Relaxed crystal structures

TlOCl (R-3m), relaxed in optB86b-vdW:
{"group": "R-3m", "cell": {"a": 3.736, "c": 28.652}, "sites": [["Tl", "6c", 0, 0, 0.1125], ["O", "6c", 0, 0, 0.1985], ["Cl", "6c", 0, 0, 0.3839]]}

TlOCl (P4/nmm), relaxed in optB86b-vdW:
{"group": "P4/nmm", "origin": 2, "cell": {"a": 4.215, "c": 5.889}, "sites": [["Tl", "2c", 0.25, 0.25, 0.1679], ["O", "2a", 0.75, 0.25, 0], ["Cl", "2c", 0.25, 0.25, 0.5989]]}
